Relaxed structures from a DFT study of these cases:
- W on Ga's site with added H near the interface of amorphous HfO2 on amorphous InGa3Zn2O8
- W on Ga's site near the interface of amorphous HfO2 on amorphous InGa3Zn2O8

They can include metastable forms and reference structures, such as a clean host or a free molecule. Learned potentials proposed many of the starting structures, and made any amorphous part.

A periodic cell (Ga29Hf40In10O160WZn20, charge -4, net moment 1 μB), relaxed in r2SCAN:
260
Lattice="11 0 0 0 11 0 0 0 25.96" pbc="T T T"
Ga 0.859 4.818 0.222
O 0.637 1.321 0.353
Ga 1.824 9.335 0.547
O 4.249 10.989 0.633
O 4.514 5.705 0.708
O 0.591 7.987 0.755
O 10.27 5.805 0.945
O 3.469 8.445 0.895
Zn 4.773 1.882 0.997
In 9.701 2.454 1.08
O 7.672 9.959 1.297
Zn 7.291 0.86 1.713
O 1.836 5.51 1.679
O 7.167 5.875 1.695
Zn 7.077 7.976 1.788
In 9.775 9.831 1.827
O 1.049 10.357 1.903
Ga 1.395 1.302 2.113
O 6.227 2.64 2.091
Zn 5.715 4.576 2.123
Ga 4.497 9.784 2.089
O 3.149 2.036 2.156
O 0.576 3.062 2.329
Ga 0.501 6.782 2.263
O 9.055 7.784 2.289
O 9.321 0.875 2.44
O 8.879 3.742 2.544
Ga 8.879 5.623 2.531
In 3.459 6.782 2.49
Zn 2.65 3.842 2.708
O 5.235 8.084 2.844
O 5.741 0.075 2.947
O 1.691 7.881 3.133
O 4.231 4.926 3.379
O 3.33 10.168 3.468
Zn 7.55 2.821 3.622
O 10.581 5.815 3.554
Zn 4.034 1.014 3.711
Ga 1.483 9.686 3.726
Ga 0.154 4.08 3.857
O 1.166 0.79 4.022
O 10.325 9.662 3.973
O 8.146 6.097 4.258
Ga 6.743 10.694 4.436
In 10.07 0.826 4.495
O 1.885 4.277 4.541
In 9.061 7.983 4.483
Ga 5.455 7.933 4.711
O 7.105 8.926 4.676
O 7.986 1.065 4.88
O 3.414 6.914 4.872
O 10.22 3.004 5.012
O 6.545 3.606 5.028
O 3.659 2.03 5.236
Ga 3.439 5.073 5.173
Ga 7.184 5.217 5.511
O 1.621 9.362 5.586
O 5.85 6.455 5.691
O 5.835 0.295 5.928
In 1.88 1.31 6.009
Zn 5.04 2.955 6.147
Ga 2.744 8.056 6.127
O 4.561 8.723 6.33
O 9.74 7.944 6.447
O 10.816 0.393 6.524
Ga 7.422 1.187 6.721
Zn -0.001 9.38 6.65
Ga 10.416 3.463 6.784
O 4.046 4.566 6.852
Ga 4.712 10.429 7.076
O 7.91 5.221 7.225
O 1.045 2.75 7.293
O 10.511 5.221 7.256
O 3.014 0.082 7.396
Zn 5.644 7.227 7.41
O 9.063 2.375 7.546
O 6.286 2.393 7.552
Ga 9.086 6.655 7.596
O 2.026 7.472 7.715
O 8.289 10.809 7.67
Ga 9.886 0.683 8.167
O 7.391 7.684 8.173
Zn 0.924 5.907 8.253
O 0.368 9.869 8.618
O 5.762 10.465 8.57
In 7.686 3.674 8.676
Ga 4.186 4.698 8.789
Ga 7.381 9.471 8.75
O 4.54 6.682 8.897
Ga 2.178 10.39 8.898
Zn 1.692 2.687 9.028
Zn 5.438 1.59 9.135
O 3.706 2.914 9.149
O 10.194 6.952 9.204
Ga 2.859 7.444 9.434
O 5.987 4.645 9.622
O 2.332 5.549 9.627
O 3.46 9.231 9.562
Ga 10.572 8.736 9.892
O 1.89 0.807 10.005
O 9.883 1.062 10.01
O 8.804 9.454 9.996
O 7.162 2.085 10.066
In 6.309 6.664 10.239
O 6.357 8.835 10.45
O 8.895 4.196 10.488
O 1.352 7.973 10.604
O 4.785 0.764 10.709
Ga 9.569 5.915 10.694
Ga 4.862 9.942 10.678
O 1.096 3.228 10.77
Ga 8.284 0.947 10.979
Zn 0.392 0.363 11.103
In 3.292 2.075 11.191
O 8.181 6.953 11.186
Ga 1.835 4.875 11.418
Zn 7.231 3.479 11.531
Ga 7.911 8.879 11.624
O 3.538 4.109 11.696
O 0.012 5.49 11.747
O 10.708 9.519 11.674
O 5.067 6.748 11.943
In 10.268 3.152 12.031
O 7.595 10.723 12.168
O 8.36 2.094 12.503
W 1.14 8.238 12.516
O 4.561 9.608 12.453
Ga 4.743 5.106 12.572
O 0.027 1.235 12.809
O 2.161 6.371 12.919
Zn 2.816 10.154 12.948
O 2.914 1.115 12.987
O 6.273 4.164 12.963
Zn 5.585 8.21 13.23
O 1.272 3.753 13.329
O 7.508 8.352 13.339
Zn 10.641 10.344 13.539
O 10.58 7.491 13.612
O 9.723 4.256 13.815
Hf 0.286 5.566 13.932
Hf 7.428 0.722 14.058
Hf 1.523 1.972 14.096
O 4.366 5.143 14.446
Zn 8.859 7.643 14.459
O 1.949 8.342 14.453
O 5.725 1.963 14.65
O 9.027 10.656 14.662
Hf 3.229 6.818 14.858
Hf 5.878 3.95 15.013
O 4.955 7.876 15.041
O 0.653 10.931 15.223
O 8.422 2.089 15.337
O 6.195 10.562 15.317
O 1.724 5.506 15.451
O 2.94 2.347 15.552
O 0.174 2.375 15.646
O 7.437 4.995 15.62
O 3.347 10.471 15.596
O 10.195 5.86 15.723
Hf 9.29 3.99 15.834
Hf 4.588 0.911 16.042
Hf 9.932 0.837 16.098
O 7.994 7.872 16.141
Hf 1.658 9.454 16.184
Hf 6.19 8.811 16.463
O 2.739 7.518 16.758
O 0.045 8.067 16.798
O 5.471 3.883 17.015
Hf 0.762 6.18 17.131
Hf 1.825 2.963 17.176
O 0.031 4.071 17.206
O 10.124 10.344 17.49
O 5.906 1.119 17.599
O 5.541 7.106 17.586
O 8.502 4.212 17.728
Hf 9.19 8.432 17.745
Hf 6.897 5.538 17.787
O 9.512 1.789 17.898
O 3.494 1.853 17.926
O 7.536 9.644 17.926
O 5.007 9.613 18.02
O 2.243 9.942 18.011
O 2.266 4.746 18.091
O 1.037 1.643 18.488
Hf 3.726 8.023 18.503
O 8.289 6.784 18.666
Hf 5.281 2.778 18.775
Hf 10.058 3.592 18.945
O 10.8 5.736 18.962
O 1.696 7.457 19.087
Hf 10.102 0.355 19.238
Hf 6.425 10.882 19.216
Hf 2.697 0.442 19.322
O 6.137 4.679 19.43
O 10.16 8.417 19.571
O 3.878 6.382 19.711
O 6.933 2.032 19.759
O 4.639 0.883 20.003
Hf 1.804 5.556 19.961
O 8.387 10.768 20.124
O 3.297 9.364 20.173
O 0.797 10.75 20.207
O 0.751 3.822 20.326
O 8.867 4.492 20.294
O 4.215 3.401 20.435
O 9.872 2.018 20.466
Hf 9.488 6.475 20.453
Hf 1.002 8.732 20.554
O 6.164 9.726 20.966
O 2.364 1.579 21.121
Hf 4.758 5.269 21.207
Hf 7.585 3.223 21.252
O 0.419 6.752 21.312
O 8.056 7.657 21.297
Hf 0.55 2.228 21.55
O 2.67 5.54 21.78
Hf 8.134 9.599 21.808
Hf 4.4 9.012 21.9
O 10.292 9.438 21.948
Hf 4.206 1.973 21.998
O 6.654 4.867 21.995
O 5.314 7.142 22.025
O 2.293 8.402 22.201
O 6.226 2.091 22.463
O 9.156 5.713 22.46
O 4.217 10.936 22.521
O 8.679 2.818 22.913
O 4.257 3.935 22.909
Hf 7.257 6.651 22.948
O 0.451 3.455 23.112
Hf 1.63 6.721 23.105
O 0.426 0.906 23.237
O 7.242 8.669 23.489
O 8.683 10.745 23.473
Hf 10.681 10.11 23.762
Hf 9.636 4.375 23.878
O 3.148 1.689 23.998
O 0.306 8.154 23.959
O 4.291 8.9 24.033
Hf 7.098 2.158 24.377
O 3.127 6.339 24.399
O 0.311 5.754 24.517
O 5.812 5.928 24.456
O 6.051 0.274 24.64
Hf 3.899 10.837 24.556
Hf 1.259 2.179 24.661
O 8.495 6.466 24.719
Hf 4.152 4.459 24.804
O 1.893 10.242 24.913
O 8.035 3.865 25.082
Hf 7.499 9.958 25.147
O 5.426 2.958 25.35
Hf 10.18 7.326 25.408
Hf 4.654 7.425 25.378
O 10.667 3.478 25.509
O 2.327 3.811 25.462
O 9.591 9.368 25.476
O 8.202 1.21 25.818
Zn 7.192 5.421 25.821
O 6.32 8.353 25.927

A periodic cell (Ga29Hf40In10O160WZn20, charge -3), relaxed in r2SCAN:
260
Lattice="11 0 0 0 11 0 0 0 25.96" pbc="T T T"
Ga 0.857 4.833 0.209
O 0.632 1.329 0.36
Ga 1.814 9.342 0.547
O 4.255 10.992 0.635
O 4.513 5.722 0.716
O 0.57 8.006 0.773
O 10.262 5.817 0.944
O 3.457 8.455 0.896
Zn 4.767 1.886 0.993
In 9.714 2.456 1.084
O 7.677 9.974 1.3
Zn 7.285 0.869 1.71
O 1.828 5.509 1.677
O 7.163 5.872 1.698
Zn 7.068 7.979 1.79
In 9.771 9.827 1.828
O 1.024 10.356 1.908
Ga 1.388 1.3 2.121
O 6.224 2.628 2.107
Zn 5.715 4.574 2.119
Ga 4.489 9.783 2.086
O 3.143 2.035 2.153
O 0.568 3.056 2.348
Ga 0.499 6.779 2.264
O 9.034 7.792 2.298
O 9.325 0.872 2.441
O 8.866 3.733 2.539
Ga 8.874 5.616 2.53
In 3.458 6.771 2.483
Zn 2.636 3.838 2.71
O 5.223 8.085 2.846
O 5.739 0.068 2.942
O 1.695 7.875 3.134
O 4.23 4.91 3.376
O 3.321 10.179 3.46
Zn 7.547 2.833 3.639
O 10.571 5.814 3.552
Zn 4.036 1.019 3.711
Ga 1.482 9.68 3.727
Ga 0.146 4.08 3.871
O 1.155 0.78 4.025
O 10.302 9.655 3.973
O 8.139 6.074 4.266
Ga 6.72 10.678 4.439
In 10.058 0.819 4.497
O 1.876 4.279 4.547
In 9.04 7.97 4.485
Ga 5.434 7.914 4.717
O 7.085 8.913 4.672
O 7.969 1.044 4.875
O 3.421 6.899 4.871
O 10.201 2.999 5.015
O 6.556 3.585 5.067
O 3.652 2.054 5.22
Ga 3.445 5.053 5.176
Ga 7.183 5.207 5.535
O 1.602 9.33 5.581
O 5.854 6.449 5.707
O 5.806 0.285 5.92
In 1.873 1.331 5.997
Ga 2.724 8.028 6.131
Zn 5.033 2.937 6.173
O 4.54 8.708 6.335
O 10.801 0.392 6.523
O 9.698 7.936 6.456
Zn 10.972 9.371 6.625
Ga 7.4 1.162 6.721
Ga 10.393 3.445 6.792
O 4.043 4.556 6.867
Ga 4.683 10.418 7.074
O 1.038 2.76 7.295
O 7.896 5.205 7.26
O 10.488 5.205 7.262
O 2.989 0.091 7.378
Zn 5.598 7.213 7.422
O 6.266 2.353 7.578
O 9.05 2.357 7.56
Ga 9.075 6.639 7.609
O 2.01 7.434 7.719
O 8.272 10.786 7.666
Ga 9.872 0.653 8.172
Zn 0.926 5.865 8.229
O 7.349 7.658 8.212
O 0.344 9.829 8.584
O 5.745 10.462 8.559
In 7.659 3.634 8.682
Ga 4.179 4.667 8.805
Ga 7.346 9.461 8.758
O 4.513 6.657 8.922
Ga 2.141 10.371 8.864
Zn 1.68 2.624 9.026
Zn 5.444 1.517 9.182
O 3.706 2.874 9.156
O 10.189 6.931 9.216
Ga 2.827 7.422 9.457
O 3.444 9.209 9.471
O 5.985 4.634 9.615
O 2.307 5.519 9.619
Ga 10.564 8.707 9.875
O 1.864 0.753 10.015
O 9.903 1.02 10.016
O 8.769 9.452 9.994
O 7.161 2.049 10.088
In 6.304 6.658 10.222
O 8.877 4.189 10.457
O 6.308 8.831 10.48
Ga 9.56 5.898 10.712
O 1.412 7.98 10.703
Ga 4.762 9.877 10.689
O 4.757 0.695 10.764
O 1.122 3.178 10.772
Ga 8.307 0.91 10.981
Zn 0.389 0.267 11.156
In 3.262 2.05 11.183
O 8.169 6.942 11.174
Ga 1.834 4.852 11.404
Zn 7.295 3.45 11.547
Ga 7.894 8.881 11.621
O 10.705 9.417 11.608
O 3.539 4.095 11.673
O 0.004 5.395 11.712
O 5.111 6.665 11.949
In 10.315 3.121 12.05
O 7.564 10.727 12.179
O 4.271 9.323 12.369
O 8.439 2.07 12.487
Ga 4.782 5.023 12.561
W 1.156 8.306 12.623
O 0.065 1.186 12.83
O 2.114 6.357 12.931
O 2.959 1.21 13.029
O 6.299 4.081 12.967
Zn 5.565 8.164 13.2
Zn 2.876 10.283 13.226
O 1.258 3.737 13.32
O 7.482 8.356 13.329
O 10.538 7.416 13.456
Zn 10.794 10.25 13.687
O 9.69 4.288 13.784
Hf 0.3 5.536 13.909
Hf 7.464 0.717 14.072
Hf 1.5 1.963 14.141
O 4.398 5.084 14.435
Zn 8.869 7.639 14.414
O 2.089 8.33 14.372
O 5.713 1.933 14.678
O 9.08 10.698 14.68
Hf 3.28 6.743 14.864
Hf 5.934 3.922 15.03
O 4.986 7.832 15.03
O 8.377 2.134 15.342
O 6.211 10.546 15.293
O 0.738 0.134 15.413
O 3.359 10.463 15.385
O 1.747 5.486 15.459
O 2.923 2.332 15.586
O 0.058 2.511 15.579
O 7.448 5.03 15.622
O 10.234 5.885 15.699
Hf 9.326 4.015 15.824
Hf 4.595 0.887 16.035
Hf 9.924 0.899 16.119
O 8.039 7.898 16.111
Hf 1.672 9.48 16.134
Hf 6.217 8.798 16.437
O 2.754 7.522 16.727
O 0.084 8.114 16.741
O 5.491 3.9 17.018
Hf 0.788 6.213 17.124
Hf 1.846 3.006 17.198
O 0.061 4.11 17.228
O 10.089 10.374 17.499
O 5.918 1.132 17.586
O 5.556 7.122 17.585
O 8.529 4.24 17.721
Hf 9.205 8.46 17.729
Hf 6.918 5.547 17.784
O 9.508 1.823 17.92
O 3.509 1.885 17.942
O 4.994 9.648 17.937
O 7.526 9.623 17.932
O 2.303 10.014 17.904
O 2.3 4.787 18.098
O 1.04 1.684 18.487
Hf 3.744 8.042 18.474
O 8.302 6.807 18.657
Hf 5.295 2.793 18.774
Hf 10.074 3.617 18.948
O 10.818 5.776 18.958
O 1.708 7.497 19.059
Hf 10.106 0.376 19.244
Hf 6.433 10.895 19.201
Hf 2.711 0.465 19.309
O 6.153 4.691 19.433
O 10.172 8.434 19.558
O 3.891 6.42 19.713
O 6.943 2.043 19.759
O 4.652 0.892 19.997
Hf 1.814 5.594 19.958
O 3.3 9.392 20.134
O 8.387 10.786 20.118
O 0.821 10.748 20.161
O 0.77 3.857 20.328
O 8.88 4.514 20.298
O 4.233 3.414 20.438
Hf 9.493 6.499 20.444
O 9.894 2.038 20.477
Hf 1.005 8.748 20.548
O 6.164 9.733 20.944
O 2.374 1.589 21.113
Hf 7.589 3.245 21.248
Hf 4.767 5.289 21.201
O 0.426 6.776 21.308
O 8.068 7.682 21.302
Hf 0.571 2.263 21.549
O 2.68 5.567 21.779
Hf 8.13 9.623 21.804
Hf 4.401 9.028 21.882
O 10.296 9.475 21.937
Hf 4.216 1.986 21.995
O 6.658 4.888 21.999
O 5.321 7.162 22.025
O 2.304 8.423 22.188
O 6.233 2.11 22.47
O 9.16 5.736 22.471
O 4.23 10.947 22.519
O 8.686 2.829 22.909
O 4.258 3.949 22.909
Hf 7.258 6.674 22.947
O 0.467 3.474 23.121
Hf 1.634 6.745 23.101
O 0.437 0.924 23.233
O 7.228 8.698 23.486
O 8.685 10.759 23.482
Hf 10.68 10.136 23.758
Hf 9.644 4.381 23.866
O 3.155 1.699 24.002
O 0.307 8.178 23.956
O 4.292 8.911 24.024
Hf 7.101 2.185 24.382
O 3.119 6.353 24.408
O 0.312 5.774 24.517
O 5.805 5.947 24.458
Hf 3.906 10.846 24.553
O 6.059 0.296 24.657
Hf 1.266 2.186 24.666
O 8.477 6.528 24.73
Hf 4.151 4.474 24.799
O 1.899 10.259 24.923
O 8.03 3.903 25.06
Hf 7.499 9.968 25.146
O 5.425 2.978 25.369
Hf 10.181 7.342 25.402
Hf 4.648 7.441 25.374
O 10.665 3.489 25.511
O 2.328 3.821 25.465
O 9.601 9.396 25.497
O 8.207 1.252 25.837
Zn 7.194 5.453 25.816
O 6.309 8.375 25.941

A periodic cell (Ga29Hf40In10O160WZn20, charge +1), relaxed in r2SCAN:
260
Lattice="11 0 0 0 11 0 0 0 25.96" pbc="T T T"
O 6.276 8.393 0.017
Ga 0.852 4.852 0.191
O 0.613 1.325 0.371
Ga 1.802 9.356 0.546
O 4.513 5.737 0.73
O 4.249 10.975 0.657
O 0.526 8.053 0.827
O 3.432 8.445 0.912
Zn 4.753 1.874 0.972
O 10.263 5.833 0.954
In 9.742 2.418 1.093
O 7.691 9.957 1.335
Zn 7.275 0.846 1.714
O 1.824 5.497 1.68
O 7.179 5.851 1.713
Zn 7.075 7.959 1.786
In 9.779 9.82 1.833
O 1.032 10.361 1.939
Ga 1.396 1.275 2.127
O 6.217 2.599 2.115
Zn 5.705 4.558 2.052
Ga 4.476 9.747 2.083
O 3.148 2.003 2.168
Ga 0.511 6.77 2.275
O 9.032 7.778 2.328
O 0.593 3.012 2.385
O 9.32 0.863 2.5
O 8.917 3.72 2.543
Ga 8.905 5.605 2.515
In 3.462 6.735 2.457
Zn 2.618 3.816 2.688
O 5.221 8.05 2.846
O 5.756 0.029 2.957
O 1.71 7.843 3.172
O 4.245 4.842 3.356
O 3.335 10.14 3.485
Zn 7.555 2.871 3.568
O 10.598 5.782 3.56
Zn 4.055 0.983 3.683
Ga 1.489 9.651 3.741
Ga 0.159 4.049 3.886
O 10.316 9.631 3.984
O 1.166 0.727 4.085
O 8.197 6.03 4.287
Ga 6.725 10.578 4.426
In 10.078 0.765 4.543
In 9.081 7.934 4.481
O 1.898 4.244 4.565
Ga 5.456 7.803 4.686
O 7.096 8.821 4.682
O 3.494 6.828 4.836
O 8.016 0.84 4.993
O 10.256 2.917 5.035
O 6.647 3.503 5.075
Ga 3.497 4.969 5.148
O 3.701 1.977 5.226
Ga 7.25 5.133 5.529
O 1.614 9.279 5.607
O 5.896 6.347 5.685
O 5.778 0.147 5.919
In 1.94 1.233 6.004
Zn 5.125 2.823 6.125
Ga 2.767 7.973 6.051
O 4.584 8.604 6.337
O 9.74 7.908 6.447
O 10.869 0.309 6.65
Ga 7.331 0.89 6.767
Ga 10.542 3.376 6.789
O 4.12 4.428 6.827
Zn 0.037 9.301 6.754
O 10.607 5.162 7.116
Ga 4.695 10.28 7.124
O 1.189 2.703 7.285
O 7.958 5.152 7.267
Zn 5.768 7.192 7.363
O 3.016 10.996 7.402
O 6.369 2.254 7.545
Ga 9.188 6.54 7.534
O 9.244 2.374 7.676
O 2.128 7.344 7.659
O 8.355 10.709 7.791
Zn 1.039 5.777 8.114
Ga 9.899 0.675 8.233
O 7.434 7.614 8.265
O 5.866 10.432 8.524
In 7.76 3.535 8.649
Ga 4.267 4.542 8.733
O 4.68 6.517 8.819
O 0.453 9.611 8.763
Ga 7.436 9.386 8.882
Ga 2.201 10.259 8.904
Zn 1.827 2.528 9.024
O 10.214 6.79 9.12
Zn 5.533 1.417 9.161
O 3.834 2.758 9.208
Ga 3.07 7.309 9.291
O 3.625 9.163 9.368
O 2.429 5.343 9.459
O 6.079 4.498 9.623
O 2.042 0.723 10.008
O 7.255 1.94 10.038
Ga 10.536 8.507 10.032
O 9.922 0.892 10.094
In 6.381 6.554 10.188
O 8.862 9.367 10.196
O 8.911 4.157 10.511
O 6.377 8.772 10.515
O 0.819 3.164 10.579
Ga 9.619 5.859 10.665
Ga 4.813 9.786 10.739
O 4.973 0.607 10.835
O 2.055 7.793 10.775
Ga 8.292 0.788 11.046
Zn 0.544 0.511 11.142
Ga 1.747 4.644 11.175
O 8.196 6.837 11.18
In 3.482 1.91 11.258
Zn 7.103 3.387 11.451
O 0.249 5.77 11.582
O 3.41 3.984 11.68
O 5.03 6.65 11.792
Ga 7.888 8.715 11.764
In 10.117 3.072 12.023
W 0.959 7.938 12.216
O 0.663 9.778 12.231
O 7.707 10.572 12.306
O 4.363 9.322 12.433
O 8.229 2.037 12.497
Ga 4.598 5.07 12.509
O 10.908 1.28 12.802
O 6.099 4.071 12.851
O 2.759 0.983 12.952
O 2.089 6.468 13.013
O 1.183 3.735 13.197
Zn 5.562 8.002 13.193
O 10.572 7.431 13.34
O 7.484 8.06 13.434
Zn 10.456 10.482 13.602
O 9.655 4.322 13.662
Zn 3.309 10.2 13.691
Hf 0.301 5.505 13.881
Hf 7.366 0.782 14.119
Hf 1.462 1.975 14.106
O 2.001 8.639 14.287
O 4.315 5.288 14.37
O 5.658 2.05 14.673
Zn 8.383 6.876 14.656
Hf 3.136 6.972 14.834
O 8.948 10.695 14.77
Hf 5.818 4.064 14.955
O 4.878 7.981 15.014
O 0.621 0.054 15.162
O 8.358 2.15 15.335
O 7.453 5.122 15.33
O 6.098 10.637 15.295
O 1.656 5.579 15.427
O 2.867 2.443 15.508
O 0.056 2.499 15.555
O 10.095 5.933 15.559
O 3.305 10.594 15.593
Hf 9.262 4.008 15.792
Hf 9.894 0.922 16.133
Hf 4.568 1.048 16.11
Hf 1.497 9.519 16.215
O 7.801 7.734 16.318
Hf 6.111 8.9 16.49
O 2.598 7.654 16.705
O 10.938 8.131 16.708
O 5.511 4.018 16.945
O 10.974 4.184 17.148
Hf 0.693 6.266 17.123
Hf 1.805 3.097 17.168
O 10.189 10.424 17.486
O 5.92 1.252 17.599
O 8.435 4.373 17.597
O 5.382 7.231 17.584
Hf 6.846 5.751 17.784
Hf 9.116 8.526 17.758
O 7.522 9.795 17.849
O 9.452 1.888 17.888
O 3.501 1.998 17.895
O 2.212 10.073 17.944
O 4.96 9.746 18.01
O 2.205 4.889 18.065
O 1.022 1.756 18.42
Hf 3.626 8.148 18.497
Hf 5.294 2.931 18.76
O 8.21 6.913 18.755
Hf 9.995 3.703 18.922
O 10.716 5.836 18.923
O 1.602 7.57 19.044
Hf 6.385 10.992 19.226
Hf 10.044 0.44 19.253
Hf 2.671 0.554 19.31
O 6.029 4.887 19.36
O 10.098 8.524 19.554
O 3.783 6.537 19.74
O 6.906 2.168 19.776
O 4.619 0.969 19.984
Hf 1.741 5.675 19.965
O 3.223 9.486 20.148
O 8.337 10.852 20.133
O 8.777 4.577 20.23
O 0.758 10.861 20.179
O 0.688 3.918 20.282
O 9.842 2.119 20.448
O 4.229 3.48 20.424
Hf 9.434 6.542 20.471
Hf 0.935 8.836 20.567
O 6.129 9.787 20.946
O 2.348 1.682 21.096
Hf 4.719 5.362 21.183
Hf 7.597 3.277 21.311
O 0.376 6.832 21.299
O 8.05 7.73 21.352
Hf 0.531 2.318 21.539
O 2.619 5.585 21.774
Hf 8.081 9.671 21.829
Hf 4.357 9.075 21.883
O 10.269 9.519 21.945
Hf 4.203 2.04 21.989
O 6.617 4.926 21.963
O 5.287 7.208 22.036
O 2.264 8.458 22.178
O 6.22 2.151 22.502
O 9.108 5.709 22.461
O 4.209 10.995 22.522
O 8.697 2.821 22.946
O 4.233 3.99 22.898
Hf 7.217 6.697 22.955
O 0.456 3.504 23.124
Hf 1.611 6.78 23.101
O 0.422 0.954 23.22
O 7.182 8.73 23.508
O 8.658 10.785 23.512
Hf 10.657 10.174 23.769
Hf 9.633 4.402 23.888
O 3.147 1.737 24.016
O 0.291 8.215 23.974
O 4.264 8.945 24.025
Hf 7.095 2.199 24.413
O 3.089 6.371 24.417
O 0.291 5.803 24.523
O 5.782 5.97 24.464
Hf 3.9 10.883 24.557
O 6.051 0.322 24.701
Hf 1.251 2.197 24.664
O 8.465 6.575 24.731
Hf 4.128 4.486 24.787
O 1.892 10.296 24.943
O 8.005 3.934 25.062
Hf 7.481 9.969 25.167
O 5.406 3.003 25.4
Hf 10.169 7.369 25.414
Hf 4.623 7.466 25.356
O 10.657 3.5 25.528
O 2.314 3.833 25.473
O 9.59 9.428 25.527
Zn 7.183 5.492 25.811
O 8.202 1.277 25.891
